Computed properties of W7Ir (Pm-3)

W7Ir was modelled from Ta7Ir (Pm-3; itself a constructed crystal) by replacing Ta by W.

Method
The geometry is from r2SCAN (our DFT code, 500 eV cutoff) under symmetry constraints. Values from PBEsol (our DFT code) follow a separate relaxation.

Computing times, on virtual CPUs of a shared AMD EPYC server
Method | k-points | One run
r2SCAN (our DFT code) | 7×7×7 | 26 s on 1 CPU
PBEsol (our DFT code) | 7×7×7 | 16 s on 1 CPU
OFR2 (VASP) | 7×7×7 | not given
LAK (VASP) | 7×7×7 | not given
HSE06 (our DFT code) | 6×6×6 | 54 s on 4 CPUs
One run is the wall time to compute the 8-atom cell from scratch, at fixed geometry with those k-points, plus any analysis of its bands, orbitals and charges, which differs between methods.

The resistivity is only the part that phonons cause in a perfect, ordered crystal, by the Boltzmann equation with harmonic phonons and no thermal expansion. In tests, half of 74 compounds measured 1.1 to 2 times r2SCAN's value, or 1.2 to 2.1 times PBEsol's, in part from their defects. A quarter measured more, carbides often several times as much, and a few about a third less than was computed. Spin-orbit coupling is left out, and can matter with Ir or W: in tests with Ta, W, Re, Ir and Pt, leaving it out put the resistivity 4 to 36% low.

Structure
{"space_group": "Pm-3 (No. 200)", "abc_angstrom": [5.018, 5.018, 5.018], "angles": [90, 90, 90], "sites": [["W", "1a", 0, 0, 0], ["W", "6f", 0, 0.5, 0.2502], ["Ir", "1b", 0.5, 0.5, 0.5]]}

Properties
Formation energy (eV/atom): r2SCAN gives 0.034, PBEsol gives 0.014
Volume per atom (Å³): r2SCAN gives 15.79, PBEsol gives 15.61
Resistivity from phonons at 300 K (mean over directions), in μΩ cm: r2SCAN gives 34.1, PBEsol gives 29.6
Bulk modulus (GPa): PBEsol gives 328

It has no band gap in r2SCAN, and the states at the Fermi level are mainly W d. It has none in HSE06 either.

Stability
At 0 K, r2SCAN finds no imaginary vibration in a supercell of 64 atoms. In r2SCAN it is unstable against its elements.